Relaxed crystal structures

BaMnSc2S5 (P63/mmc), relaxed in r2SCAN:
{"group": "P6_3/mmc", "cell": {"a": 3.941, "c": 32.944}, "sites": [["Ba", "2a", 0, 0, 0], ["Mn", "2c", "1/3", "2/3", 0.25], ["Sc", "4f", "1/3", "2/3", 0.1118], ["S", "2d", "1/3", "2/3", 0.75], ["S", "4e", 0, 0, 0.1454], ["S", "4f", "1/3", "2/3", 0.5628]]}

BaMnSc2S5 (Cmcm), relaxed in r2SCAN:
{"group": "Cmcm", "cell": {"a": 3.855, "b": 12.691, "c": 16.078}, "sites": [["Ba", "4c", 0, 0.533, 0.25], ["Mn", "4a", 0, 0, 0], ["Sc", "8f", 0, 0.2758, 0.1009], ["S", "4c", 0, 0.2217, 0.25], ["S", "8f", 0, 0.3546, 0.5538], ["S", "8f", 0, 0.0925, 0.6296]]}

BaMnSc2S5 (Cmcm), relaxed in r2SCAN:
{"group": "Cmcm", "cell": {"a": 3.882, "b": 13.863, "c": 15.931}, "sites": [["Ba", "4c", 0, 0.5508, 0.25], ["Mn", "4c", 0, 0.8263, 0.25], ["Sc", "8f", 0, 0.2981, 0.0849], ["S", "4c", 0, 0.2317, 0.25], ["S", "8f", 0, 0.3239, 0.5686], ["S", "8f", 0, 0.0783, 0.6294]]}

BaMnSc2S5 (P21/m), relaxed in r2SCAN:
{"group": "P2_1/m", "cell": {"a": 12.037, "b": 3.853, "c": 9.767, "beta": 112.5}, "sites": [["Ba", "2e", 0.3207, 0.25, 0.2616], ["Sc", "2e", 0.6142, 0.25, 0.1591], ["Sc", "2e", 0.9691, 0.75, 0.1506], ["Mn", "2e", 0.7741, 0.75, 0.4455], ["S", "2e", 0.0642, 0.25, 0.3256], ["S", "2e", 0.7664, 0.75, 0.1999], ["S", "2e", 0.6479, 0.25, 0.446], ["S", "2e", 0.4587, 0.75, 0.1238], ["S", "2e", 0.1314, 0.75, 0.043]]}

BaMnSc2S5 (Amm2), relaxed in r2SCAN:
{"group": "Amm2", "cell": {"a": 3.841, "b": 71.107, "c": 11.925}, "sites": [["Ba", "4d", 0, 0.068, 0.7604], ["Ba", "4e", 0.5, 0.1348, 0.2378], ["Ba", "4e", 0.5, 0.1691, 0.741], ["Ba", "4d", 0, 0.2335, 0.26], ["Sc", "4d", 0, 0.0846, 0.4366], ["Sc", "4e", 0.5, 0.0826, 0.0734], ["Sc", "4e", 0.5, 0.1246, 0.5664], ["Sc", "4d", 0, 0.1219, 0.9194], ["Sc", "4e", 0.5, 0.1797, 0.0633], ["Sc", "4d", 0, 0.1816, 0.4226], ["Sc", "4d", 0, 0.2218, 0.938], ["Sc", "4e", 0.5, 0.2207, 0.5775], ["Mn", "4d", 0, 0.028, 0.0976], ["Mn", "4e", 0.5, 0.0475, 0.3672], ["Mn", "4d", 0, 0.0231, 0.6156], ["Mn", "2b", 0.5, 0, 0.8524], ["Mn", "2b", 0.5, 0, 0.3492], ["S", "2a", 0, 0, -0.0238], ["S", "2a", 0, 0, 0.4723], ["S", "4e", 0.5, 0.0255, 0.2202], ["S", "4e", 0.5, 0.0283, 0.7335], ["S", "4d", 0, 0.0595, 0.0239], ["S", "4e", 0.5, 0.0787, 0.2949], ["S", "4d", 0, 0.0493, 0.4876], ["S", "4e", 0.5, 0.0888, 0.5844], ["S", "4e", 0.5, 0.0973, 0.8774], ["S", "4e", 0.5, 0.1448, 0.9731], ["S", "4d", 0, 0.1329, 0.7065], ["S", "4e", 0.5, 0.159, 0.4765], ["S", "4d", 0, 0.1196, 0.4239], ["S", "4d", 0, 0.1069, 0.1125], ["S", "4d", 0, 0.1712, 0.2051], ["S", "4d", 0, 0.1862, 0.9216], ["S", "4d", 0, 0.197, 0.6179], ["S", "4d", 0, 0.2436, 0.5252], ["S", "4e", 0.5, 0.2302, 0.7956], ["S", "4e", 0.5, 0.2153, 0.0802], ["S", "4e", 0.5, 0.2054, 0.3819]]}

BaMnSc2S5 (Pmc21), relaxed in r2SCAN:
{"group": "Pmc2_1", "cell": {"a": 3.843, "b": 35.472, "c": 11.947}, "sites": [["Ba", "2a", 0, 0.1354, 0.7604], ["Ba", "2b", 0.5, 0.2699, 0.2388], ["Ba", "2b", 0.5, 0.3377, 0.7406], ["Ba", "2a", 0, 0.4668, 0.2596], ["Sc", "2a", 0, 0.1676, 0.4362], ["Sc", "2b", 0.5, 0.1659, 0.0748], ["Sc", "2b", 0.5, 0.2483, 0.5659], ["Sc", "2a", 0, 0.2438, 0.9195], ["Sc", "2b", 0.5, 0.3593, 0.0626], ["Sc", "2a", 0, 0.3628, 0.4226], ["Sc", "2a", 0, 0.4437, 0.9375], ["Sc", "2b", 0.5, 0.4413, 0.5773], ["Mn", "2a", 0, 0.0589, 0.1124], ["Mn", "2b", 0.5, 0.0933, 0.3663], ["Mn", "2a", 0, 0.0431, 0.6104], ["Mn", "2b", 0.5, 0.0076, 0.8556], ["S", "2a", 0, 0.008, 0.9776], ["S", "2b", 0.5, 0.0459, 0.2291], ["S", "2b", 0.5, 0.0595, 0.7253], ["S", "2a", 0, 0.1197, 0.0275], ["S", "2b", 0.5, 0.1561, 0.2946], ["S", "2a", 0, 0.0963, 0.4844], ["S", "2b", 0.5, 0.1762, 0.5836], ["S", "2b", 0.5, 0.1946, 0.8782], ["S", "2b", 0.5, 0.2896, 0.9728], ["S", "2a", 0, 0.2652, 0.7059], ["S", "2b", 0.5, 0.3175, 0.4763], ["S", "2a", 0, 0.2379, 0.4237], ["S", "2a", 0, 0.2144, 0.1136], ["S", "2a", 0, 0.3425, 0.2048], ["S", "2a", 0, 0.3723, 0.9211], ["S", "2a", 0, 0.3937, 0.6176], ["S", "2a", 0, 0.4871, 0.5249], ["S", "2b", 0.5, 0.4605, 0.7952], ["S", "2b", 0.5, 0.4307, 0.0796], ["S", "2b", 0.5, 0.4107, 0.382]]}

BaMnSc2S5 (Cmc21), relaxed in r2SCAN:
{"group": "Cmc2_1", "cell": {"a": 3.836, "b": 12.433, "c": 16.488}, "sites": [["Ba", "4a", 0, 0.5208, 0.25], ["Sc", "4a", 0, 0.0063, 0.004], ["Mn", "4a", 0, 0.2742, 0.1139], ["Sc", "4a", 0, 0.7362, 0.8973], ["S", "4a", 0, 0.2111, 0.2545], ["S", "4a", 0, 0.637, 0.0482], ["S", "4a", 0, 0.3704, 0.9477], ["S", "4a", 0, 0.8996, 0.1312], ["S", "4a", 0, 0.1037, 0.87]]}

BaMnSc2S5 (Pnma), relaxed in r2SCAN:
{"group": "Pbnm", "cell": {"a": 13.658, "b": 15.463, "c": 3.812}, "sites": [["Ba", "4c", 0.2216, 0.3303, 0.25], ["Sc", "4c", 0.0963, 0.0601, 0.25], ["Sc", "4c", 0.4015, 0.0662, 0.75], ["Mn", "4c", 0.4751, 0.242, 0.25], ["S", "4c", 0.2876, 0.0353, 0.25], ["S", "4c", 0.1191, 0.178, 0.75], ["S", "4c", 0.0921, 0.9477, 0.75], ["S", "4c", 0.3729, 0.2295, 0.75], ["S", "4c", 0.5388, 0.0939, 0.25]]}

BaMnSc2S5 (Pbam), relaxed in r2SCAN:
{"group": "Pbam", "cell": {"a": 12.959, "b": 16.305, "c": 3.836}, "sites": [["Ba", "4g", 0.2477, 0.3744, 0], ["Sc", "2a", 0, 0, 0], ["Sc", "2d", 0, 0.5, 0.5], ["Sc", "4g", 0.9266, 0.3168, 0], ["Mn", "4h", 0.13, 0.1493, 0.5], ["S", "4h", 0.8654, 0.0016, 0.5], ["S", "4g", 0.3748, 0.038, 0], ["S", "4h", 0.2969, 0.2228, 0.5], ["S", "4g", 0.0143, 0.1623, 0], ["S", "4h", 0.0563, 0.3486, 0.5]]}

BaMnSc2S5 (Pnnm), relaxed in r2SCAN:
{"group": "Pnnm", "cell": {"a": 13.331, "b": 15.69, "c": 3.857}, "sites": [["Ba", "4g", 0.4568, 0.2564, 0.5], ["Sc", "2a", 0, 0, 0], ["Sc", "2d", 0.5, 0, 0], ["Sc", "4g", 0.711, 0.1088, 0.5], ["Mn", "4g", 0.2285, 0.1393, 0.5], ["S", "4g", 0.1723, 0.9277, 0], ["S", "4g", 0.0546, 0.1031, 0.5], ["S", "4g", 0.3759, 0.0427, 0.5], ["S", "4g", 0.5848, 0.1452, 0], ["S", "4g", 0.2653, 0.2288, 0]]}

BaMnSc2S5 (Pnnm), relaxed in r2SCAN+U+rVV10:
{"group": "Pnnm", "cell": {"a": 13.382, "b": 15.522, "c": 3.85}, "sites": [["Ba", "4g", 0.4539, 0.2551, 0.5], ["Sc", "2a", 0, 0, 0], ["Sc", "2d", 0.5, 0, 0], ["Sc", "4g", 0.7102, 0.1087, 0.5], ["Mn", "4g", 0.2257, 0.137, 0.5], ["S", "4g", 0.1741, 0.9313, 0], ["S", "4g", 0.0503, 0.1047, 0.5], ["S", "4g", 0.3776, 0.0437, 0.5], ["S", "4g", 0.5851, 0.1462, 0], ["S", "4g", 0.2652, 0.2295, 0]]}

BaMnSc2S5 (Cmcm), relaxed in r2SCAN+U+rVV10:
{"group": "Cmcm", "cell": {"a": 3.84, "b": 12.667, "c": 16.036}, "sites": [["Ba", "4c", 0, 0.5324, 0.25], ["Mn", "4a", 0, 0, 0], ["Sc", "8f", 0, 0.2754, 0.1012], ["S", "4c", 0, 0.221, 0.25], ["S", "8f", 0, 0.3551, 0.5539], ["S", "8f", 0, 0.0935, 0.6309]]}

BaMnSc2S5 (P21/m), relaxed in r2SCAN+U+rVV10:
{"group": "P2_1/m", "cell": {"a": 7.379, "b": 5.134, "c": 22.272, "beta": 99.51}, "sites": [["Ba", "2e", 0.0052, 0.25, 0.2585], ["Ba", "2e", 0.4638, 0.25, 0.6762], ["Mn", "2e", 0.1599, 0.25, 0.0455], ["Mn", "2e", 0.6371, 0.25, 0.0466], ["Sc", "2e", 0.0595, 0.25, 0.8723], ["Sc", "2e", 0.0956, 0.25, 0.448], ["Sc", "2e", 0.558, 0.25, 0.8639], ["Sc", "2e", 0.6071, 0.25, 0.4549], ["S", "2e", 0.2586, 0.25, 0.7886], ["S", "2e", 0.3203, 0.25, 0.3711], ["S", "2e", 0.3568, 0.25, 0.9554], ["S", "2e", 0.3873, 0.25, 0.5331], ["S", "2e", 0.4374, 0.25, 0.1254], ["S", "2e", 0.7798, 0.25, 0.7882], ["S", "2e", 0.8003, 0.25, 0.37], ["S", "2e", 0.8476, 0.25, 0.9554], ["S", "2e", 0.897, 0.25, 0.5354], ["S", "2e", 0.9348, 0.25, 0.1176]]}
